Relaxed crystal structures

YZn4Ge2 (P63/mmc), relaxed in r2SCAN:
{"group": "P6_3/mmc", "cell": {"a": 4.138, "c": 18.49}, "sites": [["Y", "2b", 0, 0, 0.25], ["Zn", "4f", "1/3", "2/3", 0.0263], ["Zn", "4f", "1/3", "2/3", 0.6135], ["Ge", "4f", "1/3", "2/3", 0.1577]]}

YZn4Ge2 (P42/mnm), relaxed in r2SCAN:
{"group": "P4_2/mnm", "cell": {"a": 7.764, "c": 4.032}, "sites": [["Y", "2b", 0, 0, 0.5], ["Zn", "8i", 0.0865, 0.3459, 0], ["Ge", "4g", 0.2073, 0.7927, 0]]}

YZn4Ge2 (P-3m1), relaxed in r2SCAN:
{"group": "P-3m1", "cell": {"a": 4.097, "c": 9.369}, "sites": [["Y", "1a", 0, 0, 0], ["Ge", "2d", "1/3", "2/3", 0.1836], ["Zn", "2d", "2/3", "1/3", 0.2798], ["Zn", "2d", "1/3", "2/3", 0.4425]]}

YZn4Ge2 (R-3m), relaxed in r2SCAN:
{"group": "R-3m", "cell": {"a": 4.394, "c": 22.031}, "sites": [["Y", "3a", 0, 0, 0], ["Ge", "6c", 0, 0, 0.2568], ["Zn", "6c", 0, 0, 0.4379], ["Zn", "6c", 0, 0, 0.1406]]}

YZn4Ge2 (R-3m), relaxed in r2SCAN:
{"group": "R-3m", "cell": {"a": 4.099, "c": 28.735}, "sites": [["Y", "3a", 0, 0, 0], ["Ge", "6c", 0, 0, 0.2725], ["Zn", "6c", 0, 0, 0.4184], ["Zn", "6c", 0, 0, 0.1859]]}

Y2Zn6Ge3 (P-62m), relaxed in r2SCAN:
{"group": "P-62m", "cell": {"a": 7.526, "c": 3.99}, "sites": [["Y", "2c", "1/3", "2/3", 0], ["Zn", "3f", 0.1902, 0, 0], ["Zn", "3g", 0.7144, 0, 0.5], ["Ge", "3g", 0.387, 0, 0.5]]}

YZn4Ge2 (Cmc21), relaxed in r2SCAN:
{"group": "Cmc2_1", "cell": {"a": 4.061, "b": 50.416, "c": 7.417}, "sites": [["Y", "4a", 0, 0.0218, 0.5], ["Y", "4a", 0, 0.1078, 0.4979], ["Y", "4a", 0, 0.1525, -0.0101], ["Zn", "4a", 0, 0.0648, 0.1907], ["Zn", "4a", 0, 0.0399, 0.9057], ["Zn", "4a", 0, 0.0892, 0.9034], ["Zn", "4a", 0, 0.5646, 0.714], ["Zn", "4a", 0, 0.5275, 0.1451], ["Zn", "4a", 0, 0.6026, 0.1437], ["Zn", "4a", 0, 0.2019, 0.6976], ["Zn", "4a", 0, 0.1695, 0.4224], ["Zn", "4a", 0, 0.2168, 0.3495], ["Zn", "4a", 0, 0.6942, 0.2058], ["Zn", "4a", 0, 0.657, 0.6416], ["Zn", "4a", 0, 0.7371, 0.6842], ["Ge", "4a", 0, 0.5648, 0.3838], ["Ge", "4a", 0, 0.515, 0.8074], ["Ge", "4a", 0, 0.6142, 0.8052], ["Ge", "4a", 0, 0.6932, 0.8748], ["Ge", "4a", 0, 0.6451, 0.3065], ["Ge", "4a", 0, 0.7434, 0.3512]]}

YZn4Ge2 (Pnma), relaxed in r2SCAN:
{"group": "Pnma", "cell": {"a": 7.914, "b": 4.113, "c": 15.415}, "sites": [["Y", "4c", 0.8159, 0.25, 0.1891], ["Zn", "4c", 0.4984, 0.25, 0.0769], ["Zn", "4c", 0.1819, 0.25, 0.1002], ["Zn", "4c", -0.0097, 0.75, 0.0472], ["Zn", "4c", 0.4396, 0.75, 0.1732], ["Ge", "4c", 0.6792, 0.75, 0.0587], ["Ge", "4c", 0.1217, 0.75, 0.1968]]}

YZn4Ge2 (Cmc21), relaxed in r2SCAN:
{"group": "Cmc2_1", "cell": {"a": 4.108, "b": 16.126, "c": 7.801}, "sites": [["Y", "4a", 0, 0.0475, 0.816], ["Zn", "4a", 0, 0.1586, 0.5045], ["Zn", "4a", 0, 0.1383, 0.1848], ["Zn", "4a", 0, 0.6887, 0.983], ["Zn", "4a", 0, 0.5849, 0.4233], ["Ge", "4a", 0, 0.7038, 0.665], ["Ge", "4a", 0, 0.5446, 0.1026]]}

YZn4Ge2 (P4/nbm), relaxed in r2SCAN:
{"group": "P4/nbm", "origin": 2, "cell": {"a": 5.625, "c": 7.772}, "sites": [["Y", "2d", 0.75, 0.25, 0.5], ["Ge", "4g", 0.25, 0.25, 0.3393], ["Zn", "8m", 0.4188, 0.5812, 0.137]]}

YZn4Ge2 (Pbam), relaxed in r2SCAN:
{"group": "Pbam", "cell": {"a": 7.865, "b": 15.886, "c": 4.075}, "sites": [["Y", "4g", 0.2029, 0.1937, 0], ["Zn", "4g", 0.8782, 0.0827, 0], ["Zn", "4g", 0.5646, 0.0848, 0], ["Zn", "4h", 0.3736, 0.0459, 0.5], ["Zn", "4h", 0.8153, 0.1732, 0.5], ["Ge", "4h", 0.0671, 0.0702, 0.5], ["Ge", "4h", 0.4946, 0.1965, 0.5]]}

ScZn4Ge2 (Pnma), relaxed in r2SCAN:
{"group": "Pnma", "cell": {"a": 7.921, "b": 3.987, "c": 15.146}, "sites": [["Sc", "4c", 0.8077, 0.25, 0.1897], ["Zn", "4c", 0.4914, 0.25, 0.0747], ["Zn", "4c", 0.1765, 0.25, 0.1039], ["Zn", "4c", -0.0164, 0.75, 0.0499], ["Zn", "4c", 0.4002, 0.75, 0.1686], ["Ge", "4c", 0.6762, 0.75, 0.0683], ["Ge", "4c", 0.0955, 0.75, 0.2063]]}

ScZn4Ge2 (P-3m1), relaxed in r2SCAN:
{"group": "P-3m1", "cell": {"a": 4.017, "c": 9.136}, "sites": [["Sc", "1a", 0, 0, 0], ["Ge", "2d", "1/3", "2/3", 0.1698], ["Zn", "2d", "2/3", "1/3", 0.2754], ["Zn", "2d", "1/3", "2/3", 0.4381]]}

YZn4Ge2 (C2/m), relaxed in r2SCAN:
{"group": "C2/m", "cell": {"a": 15.622, "b": 4.112, "c": 15.744, "beta": 94.12}, "sites": [["Y", "4i", 0.0882, 0, 0.2372], ["Y", "4i", 0.3029, 0, 0.3997], ["Zn", "4i", 0.026, 0, 0.5815], ["Zn", "4i", 0.0494, 0, 0.9289], ["Zn", "4i", 0.1125, 0, 0.7488], ["Zn", "4i", 0.2762, 0, 0.1877], ["Zn", "4i", 0.3207, 0, 0.0367], ["Zn", "4i", 0.3622, 0, 0.6091], ["Zn", "4i", 0.439, 0, 0.1661], ["Zn", "4i", 0.4369, 0, 0.9241], ["Ge", "4i", 0.1352, 0, 0.4751], ["Ge", "4i", 0.1595, 0, 0.0636], ["Ge", "4i", 0.2696, 0, 0.7313], ["Ge", "4i", 0.478, 0, 0.325]]}
